Relaxed surfaces of Fe4AuPt3 (I4/mmm)

Miller indices refer to the conventional cell with roughly a = 5.5 Å, c = 7.5 Å. A slab's termination, or an adsorbate's site, needn't be the most stable one. Unless it was free, the lattice is the bulk crystal's, which may come from another functional.

A (101) slab (2 Au, 8 Fe and 6 Pt atoms, net moment 27 μB), relaxed in RPBE with the first 8 atoms held:
16
Lattice="5.48 0 0 2.6986 4.7695 0 0 0 20.9478" pbc="T T F"
Pt 1.231 0.718 5.898
Fe 4.041 0.713 5.85
Pt 5.302 3.092 5.927
Fe 2.611 3.166 5.85
Au 2.781 1.622 8.103
Fe 5.521 1.622 8.103
Fe 4.131 4.007 8.103
Pt 6.871 4.007 8.103
Pt 0.073 0.043 10.33
Pt 4.183 2.439 10.346
Fe 2.816 0.02 10.385
Fe 1.404 2.441 10.385
Pt 1.564 0.912 12.543
Fe 4.237 0.876 12.478
Fe 2.848 3.256 12.478
Au 5.622 3.279 12.771

A (101) slab (2 Au, 8 Fe and 6 Pt atoms, net moment 27.3 μB), relaxed in RPBE with the first 8 atoms held:
16
Lattice="5.48 0 0 2.6986 4.7695 0 0 0 20.9478" pbc="T T F"
Au 5.629 3.283 5.712
Pt 1.58 0.921 5.92
Fe 4.243 0.879 5.968
Fe 2.855 3.26 5.968
Pt 0.083 0.048 8.103
Fe 2.823 0.048 8.103
Fe 1.432 2.433 8.103
Pt 4.172 2.433 8.103
Fe 5.574 1.655 10.3
Fe 4.186 4.036 10.3
Au 2.824 1.647 10.394
Pt 6.913 4.032 10.394
Pt 1.187 0.692 12.532
Pt 5.237 3.054 12.511
Fe 3.993 0.669 12.656
Fe 2.549 3.146 12.656

A (101) slab with O added as an adsorbate (6 Au, 24 Fe, 1 O and 18 Pt atoms, net moment 81.6 μB), relaxed in RPBE with the first 24 atoms held:
49
Lattice="8.1786 4.7695 0 -0.0828 9.539 0 0 0 20.9478" pbc="T T F"
Pt 1.231 0.718 5.898
Pt 5.302 3.092 5.927
Fe 2.611 3.166 5.85
Fe 1.26 5.483 5.85
Pt 3.93 5.487 5.898
Fe 6.74 5.483 5.85
Pt 2.52 7.861 5.927
Fe 5.31 7.936 5.85
Pt 8 7.861 5.927
Fe 3.958 10.252 5.85
Pt 6.628 10.257 5.898
Fe 8.008 12.705 5.85
Fe 0.041 1.622 8.103
Au 2.781 1.622 8.103
Pt 1.391 4.007 8.103
Fe 4.131 4.007 8.103
Pt 6.871 4.007 8.103
Au 0 6.392 8.103
Fe 2.74 6.392 8.103
Au 5.48 6.392 8.103
Fe 1.349 8.776 8.103
Pt 4.089 8.776 8.103
Fe 6.829 8.776 8.103
Fe 5.439 11.161 8.103
Pt 0.053 0.032 10.339
Pt 4.187 2.443 10.322
Pt 2.753 4.8 10.339
Pt 6.887 7.211 10.322
Pt 5.469 9.581 10.336
Fe 1.401 2.431 10.369
Fe 0.026 4.79 10.391
Fe 5.505 4.792 10.369
Pt 1.388 7.201 10.367
Fe 4.094 7.198 10.362
Fe 2.718 9.557 10.362
Fe 6.798 11.973 10.391
Fe 2.866 3.231 12.487
Fe 1.521 5.619 12.54
Pt 4.26 5.685 12.53
Fe 6.922 5.673 12.487
Fe 5.584 7.971 12.467
Fe 0.077 8.096 12.54
Pt 1.482 10.447 12.53
Fe 4.125 10.474 12.467
Pt 6.831 10.375 12.572
Au 0.149 3.245 12.746
Au 5.596 3.301 12.746
Au 2.927 8.098 12.731
O 0.274 6.551 13.634

A (101) slab with O added as an adsorbate (6 Au, 24 Fe, 1 O and 18 Pt atoms, net moment 82.1 μB), relaxed in RPBE with the first 24 atoms held:
49
Lattice="8.1786 4.7695 0 -0.0828 9.539 0 0 0 20.9478" pbc="T T F"
Au 0.149 3.283 5.712
Au 5.629 3.283 5.712
Au 2.848 8.052 5.712
Pt 1.58 0.921 5.92
Pt 4.279 5.691 5.92
Pt 6.977 10.46 5.92
Fe 2.855 3.26 5.968
Fe 1.462 5.649 5.968
Fe 6.942 5.649 5.968
Fe 0.073 8.03 5.968
Fe 5.553 8.03 5.968
Fe 4.161 10.418 5.968
Pt 0.083 0.048 8.103
Fe 1.432 2.433 8.103
Pt 4.172 2.433 8.103
Fe 0.041 4.818 8.103
Pt 2.781 4.818 8.103
Fe 5.521 4.818 8.103
Pt 1.391 7.203 8.103
Fe 4.131 7.203 8.103
Pt 6.871 7.203 8.103
Fe 2.74 9.587 8.103
Pt 5.48 9.587 8.103
Fe 6.829 11.972 8.103
Fe 0.098 1.643 10.292
Fe 4.189 4.038 10.283
Fe 2.802 6.413 10.277
Fe 1.395 8.815 10.292
Fe 6.878 8.819 10.277
Fe 5.495 11.196 10.283
Au 2.808 1.638 10.398
Pt 1.425 4.032 10.374
Pt 6.917 4.034 10.419
Au 0.056 6.429 10.418
Au 5.54 6.421 10.418
Pt 4.128 8.794 10.374
Pt 5.18 3.021 12.481
Pt 3.859 5.45 12.521
Pt 2.456 7.792 12.472
Pt 7.909 7.84 12.472
Pt 6.561 10.214 12.521
Pt 1.315 0.767 12.566
Fe 2.527 3.178 12.636
Fe 3.928 10.173 12.636
Fe 1.189 5.399 12.677
Fe 6.578 5.481 12.745
Fe 5.202 7.914 12.677
Fe 7.927 12.565 12.745
O 7.939 4.63 13.758

A (101) slab with O added as an adsorbate (6 Au, 24 Fe, 1 O and 18 Pt atoms, net moment 81.9 μB), relaxed in RPBE with the first 24 atoms held:
49
Lattice="8.1786 4.7695 0 -0.0828 9.539 0 0 0 20.9478" pbc="T T F"
Au 0.149 3.283 5.712
Au 5.629 3.283 5.712
Au 2.848 8.052 5.712
Pt 1.58 0.921 5.92
Pt 4.279 5.691 5.92
Pt 6.977 10.46 5.92
Fe 2.855 3.26 5.968
Fe 1.462 5.649 5.968
Fe 6.942 5.649 5.968
Fe 0.073 8.03 5.968
Fe 5.553 8.03 5.968
Fe 4.161 10.418 5.968
Pt 0.083 0.048 8.103
Fe 1.432 2.433 8.103
Pt 4.172 2.433 8.103
Fe 0.041 4.818 8.103
Pt 2.781 4.818 8.103
Fe 5.521 4.818 8.103
Pt 1.391 7.203 8.103
Fe 4.131 7.203 8.103
Pt 6.871 7.203 8.103
Fe 2.74 9.587 8.103
Pt 5.48 9.587 8.103
Fe 6.829 11.972 8.103
Fe 0.095 1.633 10.322
Fe 4.184 4.023 10.272
Fe 2.782 6.445 10.279
Fe 1.385 8.818 10.322
Fe 6.897 8.787 10.279
Fe 5.479 11.199 10.272
Au 2.81 1.639 10.42
Pt 1.456 4.034 10.441
Pt 6.906 4.027 10.352
Au 0.035 6.403 10.375
Au 5.507 6.416 10.375
Pt 4.145 8.819 10.441
Pt 5.301 3.092 12.467
Pt 3.848 5.436 12.488
Pt 2.433 7.775 12.501
Pt 7.883 7.828 12.501
Pt 6.544 10.212 12.488
Pt 1.048 0.611 12.634
Fe 6.646 5.434 12.625
Fe 7.92 12.647 12.625
Fe 1.15 5.443 12.676
Fe 5.221 7.86 12.676
Fe 2.557 3.142 12.769
Fe 3.911 10.217 12.769
O 2.67 1.557 13.794

A (101) slab (6 Au, 24 Fe and 18 Pt atoms, net moment 81.1 μB), relaxed in RPBE with the first 24 atoms held:
48
Lattice="8.1786 4.7695 0 -0.0828 9.539 0 0 0 20.9478" pbc="T T F"
Pt 1.231 0.718 5.898
Pt 5.302 3.092 5.927
Fe 2.611 3.166 5.85
Fe 1.26 5.483 5.85
Pt 3.93 5.487 5.898
Fe 6.74 5.483 5.85
Pt 2.52 7.861 5.927
Fe 5.31 7.936 5.85
Pt 8 7.861 5.927
Fe 3.958 10.252 5.85
Pt 6.628 10.257 5.898
Fe 8.008 12.705 5.85
Fe 0.041 1.622 8.103
Au 2.781 1.622 8.103
Pt 1.391 4.007 8.103
Fe 4.131 4.007 8.103
Pt 6.871 4.007 8.103
Au 0 6.392 8.103
Fe 2.74 6.392 8.103
Au 5.48 6.392 8.103
Fe 1.349 8.776 8.103
Pt 4.089 8.776 8.103
Fe 6.829 8.776 8.103
Fe 5.439 11.161 8.103
Pt 0.074 0.043 10.323
Pt 4.183 2.439 10.338
Pt 2.773 4.812 10.323
Pt 1.401 7.208 10.34
Pt 6.882 7.209 10.338
Pt 5.472 9.582 10.323
Fe 1.407 2.442 10.389
Fe 0.037 4.792 10.391
Fe 5.517 4.792 10.389
Fe 4.105 7.212 10.389
Fe 2.735 9.56 10.389
Fe 6.805 11.981 10.391
Pt 1.552 0.905 12.544
Fe 2.839 3.245 12.472
Fe 1.442 5.639 12.471
Fe 6.921 5.642 12.472
Pt 4.251 5.675 12.544
Fe 0.055 8.017 12.471
Fe 5.536 8.016 12.472
Fe 4.14 10.41 12.472
Pt 6.949 10.444 12.545
Au 0.132 3.272 12.772
Au 5.612 3.273 12.772
Au 2.83 8.042 12.771
